Relaxed surfaces of In2Fe4NaSbO12 (R3)

Miller indices refer to the conventional cell with roughly a = 5.2 Å, c = 28.5 Å. A slab's termination, or an adsorbate's site, needn't be the most stable one. Unless it was free, the lattice is the bulk crystal's, which may come from another functional.

A (0001) slab (8 Fe, 4 In, 2 Na, 24 O and 2 Sb atoms), relaxed in r2SCAN+U with the first 20 atoms held:
40
Lattice="5.2615 0 0 -2.6308 4.5566 0 0 0 32.7567" pbc="T T F"
In 2.631 1.519 12.207
O 0.636 1.402 12.898
O -1.734 3.305 12.898
O 1.098 4.406 12.898
Fe 0 3.038 13.774
Fe 0 0 14.353
O -0.876 1.639 15.141
O 1.649 2.979 15.141
O -0.774 4.496 15.141
Fe 2.631 1.519 16.057
In 0 3.038 16.7
O 3.586 0.201 17.443
O 1.011 1.351 17.443
O 3.295 3.005 17.443
Sb 0 0 18.475
Na 2.631 1.519 19.193
O -0.521 1.415 19.801
O 1.666 3.398 19.801
O -1.145 4.3 19.801
Fe 0 3.038 20.694
In 0 0 8.028
O 3.279 0.038 8.108
O 1.025 1.698 8.108
O 3.589 2.82 8.108
Sb 2.631 1.519 9.167
Na 0 3.038 9.661
O 1.669 0.331 10.513
O 4.141 1.28 10.513
O 2.083 2.946 10.513
Fe 0 0 11.421
In 0 0 21.462
O 0.915 1.759 22.225
O -1.565 2.885 22.225
O 0.65 4.47 22.225
Fe 2.631 1.519 23.26
Fe 0 3.038 23.586
O 1.786 0.041 24.453
O 4.333 1.526 24.453
O 1.773 2.99 24.453
Fe 0 0 24.762

A (0001) slab (8 Fe, 4 In, 2 Na, 24 O and 2 Sb atoms), relaxed in r2SCAN+U with the first 20 atoms held:
40
Lattice="5.2615 0 0 -2.6308 4.5566 0 0 0 32.5975" pbc="T T F"
In 0 0 11.903
O 0.955 1.719 12.646
O -1.619 2.87 12.646
O 0.664 4.524 12.646
Sb 2.631 1.519 13.679
Na 0 3.038 14.397
O 1.666 0.36 15.005
O 4.117 1.263 15.005
O 2.11 2.934 15.005
Fe 0 0 15.898
In 2.631 1.519 16.7
O 0.636 1.402 17.391
O -1.734 3.305 17.391
O 1.098 4.406 17.391
Fe 0 3.038 18.267
Fe 0 0 18.846
O -0.876 1.639 19.634
O 1.649 2.979 19.634
O -0.774 4.496 19.634
Fe 2.631 1.519 20.55
O 3.571 0.245 8.111
O 1.057 1.342 8.111
O 3.264 2.97 8.111
In 0 3.038 8.15
Fe 0 0 8.99
Fe 2.631 1.519 9.346
O -0.759 1.498 10.326
O 1.713 3.151 10.326
O -0.954 4.465 10.326
Fe 0 3.038 11.298
In 0 3.038 21.163
O 3.594 0.177 21.961
O 0.987 1.356 21.961
O 3.311 3.024 21.961
Sb 0 0 23.042
Na 2.631 1.519 23.57
O -0.617 1.405 24.29
O 1.722 3.32 24.29
O -1.106 4.388 24.29
Fe 0 3.038 24.67

A (10-14) slab (24 Fe, 12 In, 6 Na, 72 O and 6 Sb atoms), relaxed in r2SCAN+U with the first 40 atoms held:
120
Lattice="5.2615 0 0 0 22.1999 0 0 0 24.8505" pbc="T T F"
O 4.488 1.228 11.236
O 3.295 3.97 11.223
O 3.267 9.65 11.239
O 4.488 12.328 11.236
O 3.295 15.07 11.223
O 3.267 20.75 11.239
O 4.74 6.814 11.264
O 4.74 17.914 11.264
Na 2.631 6.248 11.509
In 0 9.007 11.52
Na 2.631 17.348 11.509
In 0 20.107 11.52
Fe 2.631 0.535 11.616
In 0 3.33 11.603
Fe 2.631 11.635 11.616
In 0 14.43 11.603
O 1.649 2.058 12.505
O 1.098 10.5 12.538
O 1.649 13.158 12.505
O 1.098 21.6 12.538
O 1.011 4.875 12.608
O 1.011 15.975 12.608
O 1.486 7.729 12.662
O 1.486 18.829 12.662
Fe 0 0.882 13.204
Fe 2.631 3.624 13.226
Sb 0 6.479 13.173
Fe 2.631 9.167 13.23
Fe 0 11.982 13.204
Fe 2.631 14.724 13.226
Sb 0 17.579 13.173
Fe 2.631 20.267 13.23
O 4.297 8.223 13.417
O 4.297 19.323 13.417
O 3.527 0.003 13.46
O 3.527 11.103 13.46
O 4.386 2.791 13.627
O 3.586 5.505 13.571
O 4.386 13.891 13.627
O 3.586 16.605 13.571
Na 5.252 3.65 7.35
O 2.146 4.421 7.397
Na 5.252 14.75 7.35
O 2.146 15.521 7.397
O 0.719 1.518 7.513
O 0.63 7.271 7.477
O 0.719 12.618 7.512
O 0.63 18.371 7.477
O 1.841 9.875 7.562
O 1.841 20.975 7.562
In 2.522 6.469 7.774
In 2.522 17.569 7.774
In 2.555 0.76 7.85
In 2.555 11.86 7.85
Fe 0.18 9.094 7.999
Fe 0.18 20.194 7.999
O 4.267 10.646 8.607
O 4.267 21.746 8.607
O 3.637 2.367 8.703
O 3.72 7.959 8.678
O 3.637 13.467 8.703
O 3.72 19.058 8.678
O 4.175 5.17 8.808
O 4.175 16.27 8.808
Fe 0.056 1.209 9.272
Sb 2.623 3.969 9.283
Fe 0.056 12.309 9.272
Sb 2.623 15.069 9.283
Fe 5.255 6.612 9.373
Fe 2.692 9.483 9.362
Fe 5.255 17.712 9.373
Fe 2.692 20.583 9.362
O 1.683 5.731 9.656
O 0.945 8.592 9.739
O 1.683 16.831 9.656
O 0.945 19.692 9.739
O 0.961 3.041 9.787
O 0.961 14.141 9.787
O 1.758 0.305 9.904
O 1.758 11.405 9.904
O 1.795 3.648 15.014
O 0.743 6.529 15.027
O 1.795 14.748 15.014
O 0.743 17.629 15.027
O 0.594 0.912 15.087
O 2.109 9.371 15.118
O 0.594 12.012 15.087
O 2.109 20.471 15.117
In 2.651 0.438 15.323
Na 5.192 8.872 15.343
In 2.651 11.538 15.323
Na 5.192 19.972 15.343
Fe 5.152 3.064 15.445
Fe 5.152 14.164 15.445
In 2.74 5.861 15.454
In 2.74 16.961 15.454
O 4.308 4.613 16.337
O 4.308 15.713 16.337
O 3.676 1.92 16.4
O 3.676 13.02 16.4
O 3.705 7.412 16.591
O 3.705 18.512 16.591
O 4.055 10.246 16.771
O 4.055 21.346 16.771
Fe 2.377 3.368 16.866
Fe 0.208 6.188 16.887
Fe 2.377 14.467 16.866
Fe 0.208 17.288 16.887
Fe 0.079 0.648 16.976
Sb 2.52 8.989 16.972
Fe 0.079 11.748 16.977
Sb 2.519 20.089 16.972
O 0.857 2.361 17.255
O 1.716 5.124 17.265
O 0.857 13.461 17.255
O 1.716 16.224 17.265
O 1.574 10.669 17.426
O 1.574 21.769 17.426
O 1.054 7.88 17.487
O 1.054 18.98 17.487

A (10-11) slab (24 Fe, 12 In, 6 Na, 72 O and 6 Sb atoms), relaxed in r2SCAN+U with the first 40 atoms held:
120
Lattice="5.2615 0 0 0 18.8261 0 0 0 27.867" pbc="T T F"
O 3.642 8.464 11.907
O 1.011 17.877 11.907
O 1.755 6.145 11.994
Fe 0 7.069 11.965
O 4.386 15.559 11.994
Fe 2.631 16.482 11.965
In 0 3.269 12.586
O 3.267 3.97 12.59
In 2.631 12.682 12.586
O 0.636 13.383 12.59
O 0.955 8.649 13.042
O 3.586 18.062 13.042
Sb 0 0.287 13.073
O 1.486 1.638 13.112
Sb 2.631 9.701 13.073
O 4.117 11.051 13.112
Fe 2.631 5.632 13.739
O 4.488 6.42 13.672
Fe 0 15.045 13.739
O 1.857 15.833 13.672
O 4.297 1.783 14.003
O 1.666 11.196 14.003
O 1.098 4.221 14.122
O 3.729 13.634 14.122
Fe 2.631 2.723 14.214
Fe 0 12.136 14.214
O 3.295 8.932 14.771
O 0.664 18.345 14.771
In 0 8.193 14.859
In 2.631 17.606 14.859
O 3.527 4.399 15.209
O 1.649 6.664 15.169
O 0.896 13.812 15.209
O 4.28 16.078 15.169
Fe 0 5.306 15.331
Fe 2.631 14.719 15.331
Na 0 1.486 15.956
O 2.11 2.103 15.96
Na 2.631 10.899 15.956
O 4.74 11.516 15.96
O 2.75 4.782 6.77
O 0.119 14.195 6.769
O 1.061 7.834 7.24
O 3.692 17.248 7.24
Fe 2.291 6.369 7.518
Fe 4.922 15.782 7.518
In 2.561 3.12 7.917
In 5.192 12.533 7.917
O 3.426 1.148 8.27
O 0.531 3.092 8.295
O 3.786 7.324 8.342
O 0.795 10.561 8.27
O 3.162 12.506 8.295
O 1.155 16.737 8.342
Sb 5.178 8.749 8.463
Sb 2.547 18.162 8.463
O 1.686 5.725 9.23
O 4.316 15.138 9.23
O 1.026 0.307 9.266
O 3.657 9.721 9.266
Fe 5.011 1.754 9.479
Fe 0.064 4.684 9.5
Fe 2.38 11.167 9.479
Fe 2.695 14.097 9.5
O 3.681 3.527 9.655
O 1.05 12.94 9.655
O 0.725 8.305 10.165
O 3.355 17.718 10.165
In 2.703 7.563 10.272
In 0.072 16.976 10.272
O 4.276 5.942 10.689
O 1.645 15.355 10.689
O 0.984 3.653 10.817
O 3.615 13.066 10.817
Fe 2.65 4.662 10.936
Fe 0.019 14.075 10.936
Na 2.509 0.836 11.299
Na 5.14 10.249 11.3
O 4.726 1.359 11.351
O 2.096 10.772 11.351
O 1 9.225 16.37
O 3.631 18.638 16.37
O 4.368 6.856 16.483
Fe 2.615 7.84 16.538
O 1.737 16.269 16.483
Fe 5.245 17.253 16.538
O 0.666 4.597 16.97
O 3.297 14.01 16.97
In 2.695 3.965 17.142
In 0.065 13.378 17.142
Sb 2.629 1 17.607
O 3.523 9.391 17.626
Sb 5.26 10.413 17.607
O 0.892 18.804 17.626
O 4.162 2.374 17.692
O 1.531 11.787 17.692
O 1.715 7.061 18.013
O 4.345 16.474 18.013
Fe 0.049 6.055 18.079
Fe 2.679 15.468 18.079
O 1.773 2.548 18.563
O 4.404 11.961 18.563
O 3.701 5.033 18.684
O 1.071 14.447 18.684
Fe 0.07 3.268 19.064
Fe 2.7 12.681 19.064
O 3.118 0.165 19.27
O 0.487 9.578 19.27
In 5.187 0.029 19.577
O 0.871 5.048 19.632
Fe 2.412 6.176 19.586
In 2.556 9.442 19.577
O 3.502 14.461 19.632
Fe 5.042 15.589 19.586
O 5.149 1.963 20.407
O 2.518 11.376 20.407
O 2.979 7.662 20.455
O 0.348 17.075 20.455
Na 2.684 2.007 20.648
Na 0.054 11.42 20.648

A (11-20) slab (32 Fe, 16 In, 8 Na, 96 O and 8 Sb atoms), relaxed in r2SCAN+U with the first 62 atoms held:
160
Lattice="9.1132 0 0 -3.0377 18.5794 0 0 0 24.9556" pbc="T T F"
O 2.934 1.121 10.665
O 5.971 10.41 10.665
Na 7.594 0.512 11.186
Fe 4.557 2.014 11.186
In 1.519 2.816 11.186
Fe 7.594 4.383 11.186
Fe 4.557 4.962 11.186
Fe 1.519 6.666 11.186
In 7.594 7.309 11.186
Sb 4.557 9.084 11.186
Na 1.519 9.802 11.186
Fe -1.519 11.303 11.186
In 4.557 12.105 11.186
Fe 1.519 13.673 11.186
Fe -1.519 14.252 11.186
Fe 4.557 15.956 11.186
In 1.519 16.598 11.186
Sb -1.519 18.374 11.186
O 5.959 3.507 11.822
O 3.005 8.052 11.85
O -0.117 12.797 11.822
O 6.043 17.342 11.85
O 3.305 3.507 12.082
O 0.201 8.052 12.141
O 6.342 12.797 12.082
O 3.238 17.342 12.141
O 5.907 8.052 12.197
O -0.168 17.342 12.197
O -0.15 3.507 12.284
O 2.887 12.797 12.284
O 1.263 1.121 12.672
O 4.3 10.41 12.672
O 7.535 5.75 12.835
O 1.46 15.04 12.835
O 4.917 1.121 12.852
O 1.639 5.75 12.941
O -1.159 10.41 12.852
O 4.676 15.04 12.941
O 4.496 5.75 13.043
O -1.58 15.04 13.043
O 7.49 1.121 13.295
O 1.415 10.41 13.295
Na 3.038 0.512 13.816
Fe 0 2.014 13.816
In 6.075 2.816 13.816
Fe 3.038 4.383 13.816
Fe 0 4.962 13.816
Fe 6.075 6.666 13.816
In 3.038 7.309 13.816
Sb 0 9.084 13.816
Na 6.075 9.802 13.816
Fe 3.038 11.303 13.816
In 0 12.105 13.816
Fe 6.075 13.673 13.816
Fe 3.038 14.252 13.816
Fe 0 15.956 13.816
In 6.075 16.598 13.816
Sb 3.038 18.374 13.816
O 1.402 3.507 14.452
O 7.562 8.052 14.481
O 4.44 12.797 14.452
O 1.486 17.342 14.481
O 4.717 0.508 7.155
O -1.358 9.798 7.155
O 0.534 0.344 7.55
O 3.572 9.634 7.55
O 7.169 1.581 7.858
O 7.277 5.223 7.915
O 1.581 5.857 7.908
O 4.366 6.037 7.897
O 1.093 10.871 7.858
O 1.201 14.513 7.915
O 4.619 15.147 7.908
O -1.71 15.327 7.897
Na 2.747 0.603 8.217
In 3.063 7.711 8.212
Na 5.785 9.893 8.217
In 6.101 17.001 8.212
Sb 5.883 0.035 8.5
Fe -0.095 1.753 8.544
In 6.267 3.358 8.503
Sb -0.192 9.325 8.5
Fe 2.943 11.043 8.544
In 0.192 12.648 8.503
Fe 2.967 4.755 8.671
Fe 0.025 5 8.675
Fe 6.07 6.563 8.667
Fe 6.005 14.045 8.671
Fe 3.062 14.289 8.675
Fe -0.005 15.853 8.667
O 1.425 3.431 8.995
O 4.463 12.721 8.995
O 7.558 7.921 9.162
O 1.3 8.312 9.239
O 1.482 17.211 9.162
O 4.337 17.601 9.239
O 4.44 3.627 9.456
O 4.774 8.037 9.547
O -1.636 12.917 9.456
O -1.302 17.327 9.547
O 8.061 3.41 9.592
O 1.985 12.7 9.592
O 5.756 1.176 10.039
O -0.32 10.466 10.039
O 0.343 1.122 10.273
O 3.38 10.412 10.273
O 2.933 5.712 10.36
O 6.195 5.706 10.401
O 0.119 14.995 10.401
O 5.97 15.001 10.36
O -0.038 5.787 10.456
O 3 15.076 10.456
O 7.873 3.45 14.63
O 1.797 12.74 14.63
O 4.789 8.087 14.663
O -1.287 17.377 14.663
O 4.375 3.456 14.82
O 1.368 8.087 14.787
O -1.7 12.746 14.82
O 4.406 17.377 14.788
O 5.767 1.094 15.385
O -0.308 10.384 15.385
O 2.999 5.811 15.459
O 6.036 15.1 15.46
O 0.413 1.126 15.615
O 6.207 5.732 15.586
O 3.451 10.415 15.615
O 0.132 15.022 15.586
O -0.09 5.685 15.691
O 2.947 14.974 15.691
Fe 4.554 4.892 16.298
Fe -1.522 14.182 16.298
O 2.858 1.164 16.407
Fe 4.548 2.219 16.437
Fe 7.64 4.188 16.384
Fe 1.514 6.967 16.404
Sb 4.568 8.929 16.398
O 5.896 10.454 16.406
Fe -1.528 11.509 16.437
Fe 1.565 13.478 16.384
Fe 4.552 16.257 16.404
Sb -1.507 18.218 16.398
In 1.503 2.954 16.515
In 7.59 7.313 16.468
In 4.541 12.243 16.515
In 1.514 16.603 16.467
Na 7.54 0.699 16.96
O 5.922 3.474 16.952
Na 1.465 9.988 16.96
O -0.153 12.764 16.952
O 2.981 8.144 17.125
O 6.018 17.434 17.125
O 3.362 3.657 17.202
O 6.399 12.947 17.202
O -0.256 3.332 17.435
O 0.217 7.805 17.394
O 5.831 7.888 17.389
O 2.782 12.622 17.435
O 3.254 17.095 17.394
O -0.245 17.178 17.389
